Relaxed point defects in Ba3SrSn2O6 (P-3m1)

Each is one defect in a periodic cell, named by the atoms that it adds and removes. Nearby atoms may have rearranged, and its site needn't be the most stable one. Unless it was free, the lattice is the bulk crystal's, which may come from another functional.

One interstitial H atom (Ba12HO24Sn8Sr4, charge +1), relaxed in r2SCAN:
49
Lattice="-6.2564 0 7.0986 -6.2564 0 -7.0986 0 -10.8364 0" pbc="T T T"
Sn -6.276 -3.588 -6.086
O -4.84 -9.465 -5.044
O -5.001 -4.764 -4.975
O -7.914 -4.085 -4.975
O -5.837 -1.887 -5.036
Ba -6.216 -7.216 -4.479
Sr -6.301 -10.77 -3.597
Sr -3.111 -5.452 -3.509
Sr -9.373 -5.416 -3.521
Ba -9.46 -9.108 -2.66
Ba -3.082 -9.126 -2.67
Ba -6.117 -3.34 -2.734
O -6.784 -8.808 -2.205
O -4.544 -6.846 -2.103
O -9.83 -3.533 -2.071
O -3.498 -3.518 -2.085
O -7.775 -1.27 -2.138
O -4.503 -0.695 -2.111
O -7.388 -5.824 -1.828
H -7.134 -5.162 -1.151
Sn -6.102 -7.395 -0.957
Sn -9.414 -1.827 -1.035
Sn -3.151 -1.804 -1.028
Ba -3.059 -5.417 0.028
Ba -6.317 -0.068 0.006
Ba -0.029 -0.003 -0.024
Ba -9.583 -5.413 0.106
Sn -9.402 -9.033 0.992
Sn -3.141 -9.01 1.011
Sn -6.275 -3.68 1.002
O -1.939 -10.293 2.044
O -5.917 -1.936 2.004
O -8.183 -10.269 2.077
O -4.832 -9.487 2.062
O -8.978 -7.356 2.087
O -2.657 -7.358 2.144
O -4.964 -4.806 2.095
O -7.935 -4.151 2.079
Ba -6.267 -7.206 2.647
Ba -9.35 -1.83 2.598
Ba -3.171 -1.831 2.618
Sr -6.271 -0.002 3.508
Ba -6.271 -3.569 4.454
O -6.66 -8.902 4.956
O -4.528 -6.779 5.024
O -7.45 -5.984 5.005
O -7.784 -1.252 4.965
O -4.463 -0.681 4.985
Sn -6.235 -7.239 6.064

One interstitial H atom (Ba12HO24Sn8Sr4, charge -1), loosely relaxed in r2SCAN:
49
Lattice="-6.2564 0 7.0986 -6.2564 0 -7.0986 0 -10.8364 0" pbc="T T T"
Sn -6.253 -3.731 -6.118
O -4.655 -9.747 -5.08
O -4.88 -4.804 -5.075
O -7.772 -4.595 -5.08
O -7.774 -9.621 -5.042
O -6.117 -2.06 -4.949
Ba -6.21 -7.337 -4.471
Sr -3.141 -5.423 -3.552
Sr -6.26 -0.085 -3.596
Sr -9.386 -5.434 -3.534
Ba -3.238 -9.066 -2.682
Ba -9.293 -9.01 -2.691
Ba -6.224 -3.895 -2.628
O -6.023 -8.978 -2.295
O -7.808 -6.684 -2.171
O -4.841 -6.372 -2.068
O -8.958 -3.493 -2.093
O -3.424 -3.484 -2.108
O -4.446 -0.714 -2.109
O -8.107 -0.617 -2.112
Sn -6.27 -7.412 -0.999
Sn -9.309 -1.81 -0.983
Sn -3.165 -1.809 -0.981
Ba -9.258 -5.444 0.008
Ba -3.278 -5.407 0.011
Ba -12.494 -0.018 0.002
Ba -6.21 -0.016 0.008
H -6.504 -5.483 0.097
Sn -9.303 -9.056 0.976
Sn -3.151 -9.038 0.983
Sn -6.286 -3.473 0.999
O -8.038 -10.182 2.101
O -4.403 -10.16 2.127
O -9.044 -7.382 2.125
O -3.49 -7.348 2.08
O -7.854 -4.173 2.143
O -4.843 -4.397 2.167
O -6.132 -1.856 2.244
Ba -6.236 -6.968 2.616
Ba -3.316 -1.875 2.694
Ba -9.301 -1.765 2.663
Sr -6.238 -10.782 3.602
Ba -6.331 -3.536 4.466
O -6.257 -8.83 4.972
O -7.828 -1.148 5.035
O -7.715 -6.186 5.059
O -4.814 -6.193 5.073
O -4.708 -1.251 5.058
Sn -6.273 -7.139 6.122

One interstitial H atom (Ba12HO24Sn8Sr4, atomic moments summing to 0.5 μB), relaxed in r2SCAN:
49
Lattice="-6.2564 0 7.0986 -6.2564 0 -7.0986 0 -10.8364 0" pbc="T T T"
Sn -6.276 -3.575 -6.096
O -7.98 -4.019 -5.056
O -4.79 -9.475 -4.975
O -5.031 -4.779 -4.987
O -5.836 -1.885 -5.027
Ba -6.294 -7.19 -4.38
Sr -6.275 -10.79 -3.553
Sr -3.138 -5.442 -3.55
Ba -6.19 -3.423 -2.694
Ba -3.065 -9.105 -2.638
Ba -9.423 -9.028 -2.633
O -7.543 -5.687 -2.246
O -6.757 -8.863 -2.145
O -4.514 -6.857 -2.107
O -3.498 -3.504 -2.088
O -9.933 -3.447 -2.133
O -7.776 -1.293 -2.121
O -4.461 -0.664 -2.085
O -10.689 -0.57 -2.039
H -7.047 -5.824 -1.414
Sn -9.433 -1.812 -1.024
Sn -3.145 -1.8 -1.005
Sn -5.857 -7.648 -0.801
Ba -0.013 -10.779 0.015
Ba -9.47 -5.392 0.018
Ba -3.1 -5.387 -0.001
Ba -6.29 -0.138 0.031
Sn -9.391 -9.016 1.015
Sn -3.134 -9.019 1.02
Sn -6.311 -3.626 0.983
O -5.072 -4.842 2.044
O -8.135 -10.237 2.085
O -1.869 -10.217 2.109
O -8.928 -7.332 2.078
O -2.735 -7.309 2.095
O -7.984 -4.077 2.068
O -5.888 -1.947 2.107
O -4.735 -9.573 2.165
Ba -6.253 -7.237 2.649
Ba -9.382 -1.8 2.623
Ba -3.164 -1.742 2.64
Sr -3.215 -5.341 3.503
Sr -6.258 -10.828 3.555
Ba -6.327 -3.572 4.441
O -6.64 -8.879 4.99
O -4.558 -6.724 5.028
O -7.484 -5.992 4.989
O -7.776 -1.246 4.995
Sn -6.25 -7.196 6.088

One Sn vacancy (Ba18O36Sn11Sr6), relaxed in r2SCAN:
71
Lattice="-9.3846 -5.4182 0 9.3846 -5.4182 0 0 0 14.1971" pbc="T T T"
Ba -0.026 -10.767 0.051
Ba -3.081 -5.476 0.051
Sn -3.123 -9.027 0.939
Sn -6.185 -3.63 1.039
Sn 0.02 -3.541 1.039
O 4.735 -4.491 1.89
O -3.341 -7.34 2.058
O 3.224 -7.328 2.094
O 7.614 -4.642 2.058
O 1.522 -4.38 2.094
O -4.684 -4.482 2.156
O -7.645 -4.426 2.219
O -1.399 -4.408 2.219
O 0.032 -1.816 2.156
Ba -6.204 -7.056 2.661
Ba -2.956 -1.845 2.661
Ba 0.282 -7.062 3.008
Sr 3.224 -5.363 3.494
Sr -0.034 -10.649 3.605
Sr -2.983 -5.542 3.605
Ba 6.092 -3.707 4.364
Ba -5.923 -3.523 4.423
Ba 0.244 -3.368 4.423
O -0.839 -8.568 4.898
O -1.583 -7.279 4.898
O 4.872 -6.465 4.936
O 3.094 -3.385 4.936
O 1.6 -6.3 4.955
O -4.819 -6.242 5.012
O -1.559 -1.052 5.012
O -7.79 -6.277 5.067
O -3.075 -3.608 5.067
Sn -6.269 -7.138 6.116
Sn -3.06 -1.86 6.116
Ba 2.945 -5.524 6.908
Ba -3.191 -5.483 7.178
Ba 9.297 -5.44 7.178
Sn 6.188 -3.652 8.126
Sn -6.266 -3.639 8.076
Sn -0.028 -3.607 8.076
O -1.582 -9.805 9.127
O 1.456 -9.609 9.115
O -3.026 -7.304 9.127
O 3.311 -7.324 9.115
O -1.337 -4.771 9.115
O 1.569 -4.307 9.115
O -4.96 -4.684 9.237
O -0.28 -1.954 9.237
O 4.923 -4.382 9.515
Ba -0.154 -7.313 9.662
Ba 6.21 -7.054 9.837
Ba 3.252 -1.931 9.837
Sr 3.114 -5.427 10.618
Sr -3.159 -5.4 10.67
Sr 0 -0.036 10.67
Ba 2.931 -8.926 11.484
Ba -0.009 -3.835 11.484
Ba -2.949 -8.927 11.583
O 1.385 -6.425 11.927
O -7.508 -6.124 11.99
O -2.801 -3.44 11.99
O -0.029 -8.926 12.097
O -4.606 -6.684 12.145
O 4.62 -6.645 12.14
O -1.488 -6.398 12.097
O 7.549 -6.065 12.145
O 2.812 -3.513 12.14
Sn -6.277 -7.209 13.191
Sn 0.012 -7.217 13.188
Sn -3.126 -1.832 13.191
Ba 3.105 -5.431 14.193

F in place of one O atom (Ba12FO23Sn8Sr4, charge +1), loosely relaxed in r2SCAN:
48
Lattice="-6.2564 0 7.0986 -6.2564 0 -7.0986 0 -10.8364 0" pbc="T T T"
Sn -6.258 -3.605 -6.105
O -7.938 -9.917 -5.048
O -4.604 -9.841 -5.019
O -7.7 -4.472 -4.972
O -4.773 -4.457 -5.008
O -6.256 -1.912 -4.991
Ba -6.218 -7.249 -4.464
Sr -6.267 -10.809 -3.569
Sr -3.123 -5.412 -3.518
Ba -9.448 -9.119 -2.709
Ba -3.063 -9.07 -2.712
Ba -6.202 -3.49 -2.688
O -6.338 -8.86 -2.137
O -4.838 -6.354 -2.091
F -7.711 -6.347 -2.074
O -9.318 -3.531 -2.079
O -3.121 -3.491 -2.084
O -7.929 -0.957 -2.117
O -4.633 -0.971 -2.101
Sn -9.388 -1.818 -0.999
Sn -3.145 -1.788 -0.983
Sn -6.124 -7.292 -0.915
Ba -3.055 -5.386 0.019
Ba -6.285 -0.04 0.007
Ba -9.447 -5.37 0.071
Sn -9.385 -9 0.965
Sn -3.142 -9.009 0.977
Sn -6.262 -3.636 0.977
O -4.62 -9.86 2.082
O -7.918 -9.839 2.09
O -9.427 -7.316 2.102
O -3.069 -7.346 2.142
O -7.731 -4.471 2.099
O -4.788 -4.471 2.094
O -6.283 -1.92 2.064
Ba -6.275 -7.218 2.723
Ba -9.388 -1.797 2.677
Ba -3.102 -1.829 2.656
Sr -3.152 -5.402 3.537
Sr -6.274 -0.017 3.529
Ba -6.272 -3.584 4.401
O -6.219 -8.938 4.984
O -7.702 -6.397 5.001
O -4.727 -6.423 5.034
O -4.603 -1.013 4.954
O -7.952 -0.929 4.986
Sn -6.233 -7.252 6.117
Ba -6.253 -0.009 7.088

F in place of one O atom (Ba12FO23Sn8Sr4, charge -1), loosely relaxed in r2SCAN:
48
Lattice="-6.2564 0 7.0986 -6.2564 0 -7.0986 0 -10.8364 0" pbc="T T T"
Sn -6.324 -3.575 -6.135
O -7.928 -4.323 -5.133
O -7.718 -9.851 -4.983
O -4.97 -4.601 -5.014
O -6.209 -1.941 -4.901
Ba -6.293 -7.219 -4.423
Sr -3.213 -5.431 -3.56
Sr -6.144 -10.81 -3.485
Ba -9.223 -9.021 -2.69
Ba -6.362 -3.778 -2.667
Ba -2.95 -9.092 -2.626
F -7.763 -6.133 -2.455
O -6.538 -8.787 -2.199
O -4.987 -6.208 -2.11
O -9.229 -3.521 -2.141
O -3.239 -3.47 -2.107
O -7.891 -0.889 -2.076
O -4.416 -0.687 -1.973
Sn -9.331 -1.84 -0.99
Sn -3.034 -1.782 -0.965
Sn -6.056 -7.378 -0.799
Ba -12.429 -10.832 0.012
Ba -6.125 -10.815 0.033
Ba -3.21 -5.456 -0.045
Ba -9.453 -5.447 -0.01
Sn -6.411 -3.608 0.924
Sn -9.319 -9.033 0.994
Sn -2.994 -9.041 0.957
O -5.099 -4.731 1.991
O -4.316 -10.072 2.142
O -7.666 -9.586 2.058
O -9.608 -7.364 2.123
O -3.005 -7.371 2.139
O -7.992 -4.192 2.081
O -6.17 -1.93 2.08
O -10.574 -10.143 2.163
Ba -6.24 -7.269 2.621
Ba -9.496 -1.864 2.672
Ba -2.971 -1.662 2.668
Sr -3.313 -5.344 3.413
Sr -6.157 0 3.517
Ba -6.364 -3.485 4.36
O -7.808 -1.094 4.903
O -6.304 -8.963 5.019
O -7.777 -6.426 4.955
O -4.753 -6.448 4.986
O -4.572 -1.036 4.995
Sn -6.278 -7.23 6.086

F in place of one O atom (Ba12FO23Sn8Sr4, atomic moments summing to 0.4 μB), loosely relaxed in r2SCAN:
48
Lattice="-6.2564 0 7.0986 -6.2564 0 -7.0986 0 -10.8364 0" pbc="T T T"
Sn -6.288 -3.586 -6.124
O -7.798 -9.887 -5.038
O -4.838 -4.484 -5.021
O -7.794 -4.427 -5.048
O -4.442 -9.991 -4.93
O -6.224 -1.929 -4.945
Ba -6.267 -7.228 -4.43
Sr -6.204 -10.811 -3.518
Sr -3.182 -5.435 -3.531
Ba -9.302 -9.071 -2.685
Ba -2.937 -9.098 -2.687
Ba -6.318 -3.663 -2.674
O -6.623 -8.793 -2.154
F -7.733 -6.202 -2.215
O -4.963 -6.262 -2.13
O -9.226 -3.526 -2.104
O -3.155 -3.489 -2.089
O -7.934 -0.892 -2.095
O -4.547 -0.85 -2.021
Sn -9.357 -1.837 -0.988
Sn -3.086 -1.789 -0.97
Sn -6.123 -7.32 -0.853
Ba -9.444 -5.401 0.037
Ba -3.143 -5.429 -0.008
Ba -12.46 -0.027 0.015
Ba -6.224 -0.008 0.026
Sn -9.349 -9.017 0.999
Sn -3.056 -9.044 0.964
Sn -6.35 -3.618 0.957
O -4.426 -10.053 2.095
O -7.742 -9.699 2.061
O -9.502 -7.335 2.122
O -4.95 -4.61 2.052
O -7.866 -4.332 2.114
O -6.255 -1.927 2.088
O -3.014 -7.385 2.165
Ba -6.253 -7.219 2.672
Ba -9.443 -1.859 2.676
Ba -3.066 -1.712 2.671
Sr -3.231 -5.372 3.488
Sr -6.192 -0.005 3.532
Ba -6.364 -3.526 4.392
O -7.895 -0.992 4.933
O -6.296 -8.942 4.996
O -7.737 -6.397 4.985
O -4.742 -6.439 5.016
O -4.617 -1.081 4.987
Sn -6.259 -7.241 6.109

F in place of one O atom (Ba12FO23Sn8Sr4, charge +1), loosely relaxed in HSE06:
48
Lattice="-6.2564 0 7.0986 -6.2564 0 -7.0986 0 -10.8364 0" pbc="T T T"
Sn -6.181 -3.579 -6.098
O -4.857 -9.57 -5.083
O -4.768 -4.586 -5.058
O -7.722 -4.319 -4.992
O -5.992 -1.895 -4.995
Ba -6.164 -7.173 -4.506
Sr -6.3 -10.794 -3.56
Sr -9.375 -5.43 -3.553
Sr -3.116 -5.415 -3.495
Ba -9.493 -9.162 -2.686
Ba -6.198 -3.52 -2.66
Ba -3.134 -9.072 -2.64
O -2.729 -3.438 -2.151
O -5.923 -8.82 -2.137
O -5.095 -5.987 -2.12
O -8.917 -3.539 -2.088
O -4.756 -1.201 -2.115
F -7.964 -6.742 -1.97
O -8.081 -0.669 -2.05
O -1.863 -0.59 -2.038
Sn -9.393 -1.854 -1.047
Sn -3.142 -1.789 -1.025
Sn -6.079 -7.246 -0.94
Ba -2.978 -5.321 0.038
Ba -6.344 -0.043 0.03
Ba -0.047 -0.018 0.021
Ba -9.386 -5.377 0.097
Sn -9.453 -9.012 0.994
Sn -3.16 -8.993 1.039
Sn -6.221 -3.636 0.988
O -1.953 -10.303 2.029
O -8.157 -10.093 2.132
O -4.84 -9.519 2.059
O -9.223 -7.33 2.105
O -7.629 -4.606 2.088
O -4.659 -4.382 2.054
O -6.356 -1.921 2.067
O -2.654 -7.41 2.218
Ba -3.078 -1.925 2.622
Ba -9.362 -1.773 2.642
Ba -6.408 -7.236 2.689
Sr -6.29 -0.004 3.548
Ba -6.234 -3.618 4.397
O -4.995 -6.099 4.915
O -4.704 -1.33 4.861
O -5.921 -8.936 5.044
O -7.925 -6.738 5.046
Sn -6.232 -7.223 6.077

F in place of one O atom (Ba12FO23Sn8Sr4, atomic moments summing to 0.4 μB), relaxed in HSE06:
48
Lattice="-6.2564 0 7.0986 -6.2564 0 -7.0986 0 -10.8364 0" pbc="T T T"
Ba -6.25 -10.83 -7.067
Sn -6.272 -3.595 -6.067
O -7.99 -4.019 -5.056
O -8.073 -10.218 -5.011
O -4.748 -9.556 -4.991
O -5.055 -4.858 -5.011
O -5.811 -1.933 -4.97
Ba -6.256 -7.273 -4.466
Sr -6.247 -10.81 -3.524
Sr -3.145 -5.409 -3.539
Ba -6.244 -3.532 -2.66
Ba -9.41 -9.055 -2.634
Ba -3.099 -9.034 -2.612
F -7.45 -5.869 -2.453
O -6.77 -8.823 -2.181
O -4.576 -6.768 -2.075
O -9.799 -3.512 -2.088
O -3.593 -3.484 -2.081
O -7.721 -1.32 -2.101
O -4.38 -0.579 -2.07
O -10.646 -0.618 -2.045
Sn -9.375 -1.829 -1.015
Sn -3.131 -1.802 -1.019
Sn -6.074 -7.438 -0.881
Ba -9.446 -5.413 0.047
Ba -3.13 -5.413 -0.014
Ba -6.194 -0.072 0.05
Sn -9.358 -9.022 1.028
Sn -3.114 -9.033 1.022
Sn -6.319 -3.624 1.023
O -8.064 -10.196 2.082
O -8.979 -7.331 2.106
O -2.711 -7.329 2.08
O -5.099 -4.888 2.052
O -7.999 -4.034 2.101
O -5.827 -1.962 2.122
O -4.69 -9.626 2.178
Ba -6.286 -7.294 2.617
Ba -9.383 -1.757 2.638
Ba -3.126 -1.734 2.634
Sr -3.219 -5.377 3.473
Sr -6.244 -0.02 3.581
Ba -6.264 -3.599 4.454
O -6.654 -8.883 4.968
O -4.535 -6.745 5.028
O -7.486 -5.997 4.995
O -7.733 -1.346 4.99
Sn -6.242 -7.214 6.057

F in place of one O atom (Ba12FO23Sn8Sr4, charge -1), relaxed in HSE06:
48
Lattice="-6.2564 0 7.0986 -6.2564 0 -7.0986 0 -10.8364 0" pbc="T T T"
Ba -6.254 -10.782 -7.063
Sn -6.264 -3.588 -6.094
O -8.003 -4.009 -5.112
O -8.06 -10.213 -4.955
O -4.749 -9.537 -4.982
O -5.054 -4.835 -5.023
O -5.804 -1.932 -4.979
Ba -6.281 -7.248 -4.43
Sr -6.232 -10.814 -3.522
Ba -9.379 -9.044 -2.652
Ba -6.224 -3.55 -2.668
Ba -3.127 -8.968 -2.578
F -7.515 -5.79 -2.535
O -6.766 -8.852 -2.165
O -4.63 -6.705 -2.153
O -9.827 -3.491 -2.131
O -3.555 -3.477 -2.105
O -7.708 -1.342 -2.109
O -4.34 -0.571 -2.092
O -10.626 -0.59 -2.035
Sn -9.369 -1.833 -1.028
Sn -3.111 -1.797 -1.025
Sn -6.013 -7.483 -0.82
Ba -9.373 -5.453 -0.017
Ba -3.191 -5.448 -0.046
Ba -6.146 -0.043 0.035
Sn -9.354 -9.029 1.039
Sn -3.103 -9.047 0.998
Sn -6.321 -3.608 0.991
O -5.11 -4.89 2.007
O -8.059 -10.214 2.073
O -8.96 -7.348 2.12
O -2.739 -7.337 2.074
O -8.001 -4.026 2.07
O -4.642 -9.709 2.183
O -5.823 -1.982 2.161
Ba -6.242 -7.315 2.57
Ba -9.368 -1.757 2.626
Ba -3.129 -1.702 2.637
Sr -3.245 -5.351 3.422
Sr -9.399 -5.408 3.517
Sr -6.237 -0.02 3.583
Ba -6.276 -3.614 4.444
O -6.638 -8.886 4.964
O -4.542 -6.726 4.985
O -7.506 -6.012 4.984
O -7.696 -1.362 5.002
Sn -6.232 -7.204 6.042
